Relaxed structures: Zn0.125Cd0.875Te/Cd0.3125Mg0.6875Te on Zn0.25Cd0.75Te(001)

Each layer is strained to the substrate's lattice, and an alloy is one quasirandom cell.

Bulk Cd0.3125Mg0.6875Te, strained in its (001) plane (5 Cd, 11 Mg and 16 Te atoms), relaxed in r2SCAN+rVV10:
32
Lattice="9.0764 0 0 0 9.0764 0 0 0 13.0907" pbc="T T T"
Cd 0.001 4.548 0.832
Mg 4.537 4.538 0.819
Cd 0 9.071 0.817
Cd 4.544 9.06 0.807
Te 2.274 0 2.488
Te 2.3 4.539 2.475
Te 6.778 4.579 2.472
Te 6.809 9.045 2.492
Mg 2.269 2.272 4.091
Cd 6.807 2.28 4.11
Mg 2.27 6.807 4.093
Mg 6.808 6.806 4.144
Te 0.012 6.807 5.736
Te 4.528 6.807 5.739
Te 0.034 2.27 5.753
Te 4.504 2.269 5.756
Mg 0.001 4.54 7.363
Mg 4.538 4.539 7.364
Mg 0.001 9.075 7.364
Mg 4.538 9.075 7.364
Te 6.807 0.001 8.984
Te 6.808 4.538 8.981
Te 2.27 4.569 8.979
Te 2.271 9.047 8.983
Cd 2.275 2.27 10.63
Mg 6.797 2.27 10.597
Mg 2.27 6.807 10.637
Mg 6.797 6.807 10.599
Te 9.041 2.274 12.25
Te 4.543 6.769 12.241
Te 9.065 6.806 12.222
Te 4.574 2.291 12.272

A superlattice of the two layers (29 Cd, 15 Mg, 48 Te and 4 Zn atoms), relaxed in r2SCAN:
96
Lattice="9.0764 0 0 0 9.0764 0 0 0 39.2706" pbc="T T T"
Cd 4.562 0.017 0.815
Zn 9.048 0.031 0.827
Cd 4.568 4.524 0.807
Cd 9.048 4.53 0.794
Te 2.165 0.006 2.327
Te 6.905 0.107 2.421
Te 2.268 4.541 2.419
Te 6.811 4.433 2.513
Cd 2.26 2.246 4.043
Zn 6.833 2.247 4.032
Cd 2.251 6.839 4.032
Cd 6.824 6.834 4.018
Te 4.65 2.256 5.575
Te 8.976 2.269 5.606
Te 4.54 6.812 5.674
Te 9.073 6.807 5.705
Cd 4.555 0.026 7.31
Cd 9.06 0.029 7.319
Cd 4.557 4.506 7.316
Cd 9.062 4.508 7.328
Te 2.269 0.008 8.968
Te 6.807 0 8.997
Te 2.264 4.533 8.995
Te 6.815 4.539 9.024
Cd 2.239 2.255 10.664
Cd 6.837 2.254 10.674
Cd 2.236 6.825 10.676
Cd 6.834 6.823 10.683
Te 4.538 2.268 12.286
Te 4.543 6.807 12.317
Te 0 2.166 12.386
Te 9.064 6.92 12.417
Cd 9.054 4.529 13.946
Cd 4.566 0.016 13.971
Zn 9.053 0.025 13.967
Cd 4.571 4.52 13.963
Te 2.168 0.008 15.476
Te 6.912 0.101 15.57
Te 2.271 4.535 15.573
Te 6.817 4.432 15.665
Cd 2.265 2.24 17.203
Zn 6.834 2.241 17.176
Cd 2.258 6.84 17.176
Cd 6.823 6.832 17.169
Te 4.658 2.266 18.729
Te 8.975 2.264 18.759
Te 4.54 6.788 18.829
Te 0.003 6.811 18.854
Cd 4.557 0.019 20.447
Mg 4.553 4.501 20.414
Cd 9.065 0.029 20.48
Cd 9.064 4.509 20.477
Te 2.28 0.019 22.131
Te 2.318 4.515 22.086
Te 6.76 4.563 22.108
Te 6.802 9.051 22.156
Mg 2.273 2.28 23.744
Mg 2.275 6.795 23.709
Cd 6.799 2.283 23.774
Mg 6.805 6.793 23.767
Te 0.037 2.273 25.403
Te 4.496 2.27 25.415
Te 0.015 6.803 25.352
Te 4.527 6.805 25.362
Mg 4.54 4.551 26.999
Mg 9.075 4.551 26.997
Mg 4.54 9.062 26.998
Mg 9.076 9.063 26.996
Te 6.807 4.54 28.615
Te 2.27 4.577 28.601
Te 2.272 9.042 28.608
Te 6.806 9.071 28.622
Cd 2.28 2.275 30.25
Mg 6.794 2.271 30.235
Mg 6.794 6.802 30.244
Mg 2.28 6.806 30.26
Te 9.075 6.801 31.833
Te 4.57 2.308 31.913
Te 9.044 2.277 31.871
Te 4.538 6.756 31.878
Cd 0.005 4.553 33.547
Cd 0.007 9.064 33.518
Cd 4.531 9.058 33.521
Mg 4.526 4.546 33.576
Te 2.276 4.556 35.236
Te 6.792 4.583 35.202
Te 6.811 9.031 35.183
Te 2.264 9.06 35.213
Mg 2.234 2.256 36.806
Cd 6.833 2.258 36.81
Mg 2.234 6.823 36.872
Mg 6.834 6.82 36.859
Te 4.504 2.269 38.394
Te 4.549 6.809 38.424
Te 0.021 2.164 38.5
Te 9.055 6.928 38.535
